Relaxed surfaces of CdGeCu2Te4 (I-42m)

Miller indices refer to the conventional cell with roughly a = 6.1 Å, c = 11.9 Å. A slab's termination, or an adsorbate's site, needn't be the most stable one. Unless it was free, the lattice is the bulk crystal's, which may come from another functional.

A (001) slab (3 Cd, 6 Cu, 3 Ge and 12 Te atoms), relaxed in r2SCAN+rVV10:
24
Lattice="6.1518 0 0 0 6.1518 0 0 0 32.247" pbc="T T F"
Cu 0 3.076 8.433
Te 4.329 1.505 8.49
Te 1.823 4.647 8.49
Cd 0 0 10.094
Ge 3.076 3.076 10.185
Te 1.6 1.626 11.809
Te 4.552 4.525 11.809
Cu 3.076 0 13.124
Cu 0 3.076 13.165
Te 4.694 1.447 14.482
Te 1.458 4.705 14.482
Ge 0 0 16.123
Cd 3.076 3.076 16.123
Te 1.458 1.447 17.765
Te 4.694 4.705 17.765
Cu 3.076 0 19.123
Cu 0 3.076 19.082
Te 4.552 1.626 20.438
Te 1.6 4.525 20.438
Ge 3.076 3.076 22.062
Cd 0 0 22.153
Te 1.823 1.505 23.757
Cu 0 3.076 23.814
Te 4.329 4.647 23.757

A (001) slab (3 Cd, 6 Cu, 3 Ge and 12 Te atoms), relaxed in r2SCAN+rVV10 with the first 12 atoms held:
24
Lattice="6.1518 0 0 0 6.1518 0 0 0 30.606" pbc="T T F"
Te 4.701 1.451 11.505
Te 1.451 4.701 11.505
Ge 0 0 13.146
Cd 3.076 3.076 13.146
Te 1.451 1.451 14.787
Te 4.701 4.701 14.787
Cu 3.076 0 16.123
Cu 0 3.076 16.123
Te 4.527 1.625 17.46
Te 1.625 4.527 17.46
Cd 0 0 19.101
Ge 3.076 3.076 19.101
Ge 3.076 3.076 6.868
Cd 0 0 7.791
Te 1.787 1.787 8.804
Te 4.365 4.365 8.804
Cu 3.076 0 10.189
Cu 0 3.076 10.189
Te 1.658 1.658 20.743
Te 4.494 4.494 20.743
Cu 3.076 0 22.136
Cu 0 3.076 22.136
Te 5.151 1.001 23.292
Te 1.001 5.151 23.292

A (112) slab (3 Cd, 6 Cu, 3 Ge and 12 Te atoms), relaxed in r2SCAN+rVV10 with the first 8 atoms held:
24
Lattice="7.3751 0 0 0 8.7 0 0 0 22.3734" pbc="T T F"
Te 0.919 2.298 10.703
Te 0.919 6.402 10.703
Te 4.924 0 10.783
Te 4.779 4.35 10.981
Cd 2.244 0 11.671
Cu 5.931 2.175 11.671
Ge 2.244 4.35 11.671
Cu 5.931 6.525 11.671
Te 3.543 2.044 7.144
Te 0.209 4.35 7.149
Te 3.543 6.656 7.144
Te -0.001 0 7.355
Ge 4.834 0 8.148
Cu 1.148 2.178 8.123
Cd 4.945 4.35 8.092
Cu 1.148 6.522 8.123
Te 5.737 1.912 14.237
Te 5.737 6.788 14.237
Te 2.297 4.35 14.364
Te 1.981 0 14.539
Cd 6.908 4.35 14.51
Cu 3.294 2.086 14.605
Cu 3.294 6.614 14.605
Ge 6.93 0 15.759

A (112) slab (3 Cd, 6 Cu, 3 Ge and 12 Te atoms), relaxed in r2SCAN+rVV10 with the first 8 atoms held:
24
Lattice="7.3751 0 0 0 8.7 0 0 0 22.3734" pbc="T T F"
Te 0.919 2.298 10.703
Te 0.919 6.402 10.703
Te 4.924 0 10.783
Te 4.779 4.35 10.981
Cd 2.244 0 11.671
Cu 5.931 2.175 11.671
Ge 2.244 4.35 11.671
Cu 5.931 6.525 11.671
Te 3.543 2.036 7.146
Te 3.543 6.664 7.146
Te 0.211 4.35 7.242
Te 7.366 0 7.367
Ge 4.848 0 8.144
Cu 1.161 2.164 8.138
Cd 4.919 4.35 8.085
Cu 1.161 6.536 8.138
Te 5.731 1.914 14.234
Te 5.731 6.786 14.234
Te 2.29 4.35 14.351
Te 1.973 0 14.534
Cd 6.9 4.35 14.517
Cu 3.287 2.086 14.589
Cu 3.287 6.614 14.589
Ge 6.927 0 15.743

A (110) slab (3 Cd, 6 Cu, 3 Ge and 12 Te atoms), relaxed in r2SCAN+rVV10 with the first 8 atoms held:
24
Lattice="7.3751 0 0 -2.2437 7.0256 0 0 0 25.3776" pbc="T T F"
Te 3.891 2.545 11.54
Cu 3.688 0 11.663
Cu -1.122 3.513 11.663
Te -0.919 6.058 11.785
Ge 0 0 13.838
Te -0.115 2.625 13.838
Cd 2.566 3.513 13.838
Te 2.596 6.336 13.838
Te -0.834 5.996 6.899
Te 3.793 2.616 7.367
Cu 3.314 0.201 7.878
Cu 5.948 3.807 7.878
Cd -2.011 6.856 9.23
Ge 2.571 3.509 9.455
Te 0.063 2.696 9.553
Te 2.582 6.145 9.553
Te -0.914 6.055 15.898
Cu 3.71 0.051 16.032
Cu 6.212 3.476 16.032
Te 3.805 2.607 16.176
Cd 6.907 0.342 17.633
Te -0.035 2.987 18.279
Te 2.276 6.151 18.279
Ge 2.594 3.492 18.428

A (102) slab (5 Cd, 10 Cu, 5 Ge and 20 Te atoms), relaxed in r2SCAN+rVV10:
40
Lattice="6.1518 0 0 0 17.1248 0 0 0 23.277" pbc="T T F"
Te 1.307 4.335 6.966
Te 1.704 8.356 7.117
Te 1.566 12.642 7.294
Te 1.438 16.764 7.309
Cd 2.591 2.149 7.93
Cu 2.655 6.195 7.926
Ge 2.765 10.52 7.944
Cu 2.73 14.731 8.03
Cu 0.345 3.992 9.297
Te 4.646 5.855 9.425
Te 4.811 14.575 9.371
Cd 0.098 8.147 9.477
Cu 0.215 12.534 9.482
Ge 0.027 16.82 9.478
Te 4.873 1.973 9.587
Te 4.675 10.574 9.643
Cu 3.212 1.848 11.516
Te 1.718 3.926 11.48
Ge 3.235 6.075 11.639
Te 1.565 12.288 11.643
Cd 3.128 14.637 11.639
Te 1.565 16.987 11.634
Te 1.718 8.224 11.797
Cu 3.212 10.302 11.761
Te 4.675 1.576 13.634
Te 4.873 10.177 13.69
Cd 0.098 4.003 13.8
Ge 0.027 12.455 13.799
Cu 0.215 16.741 13.795
Te 4.646 6.295 13.852
Te 4.811 14.699 13.906
Cu 0.345 8.158 13.98
Cu 2.73 14.544 15.247
Ge 2.765 1.63 15.333
Cd 2.591 10.001 15.347
Cu 2.655 5.956 15.351
Te 1.438 12.511 15.968
Te 1.566 16.633 15.983
Te 1.704 3.794 16.16
Te 1.307 7.815 16.311
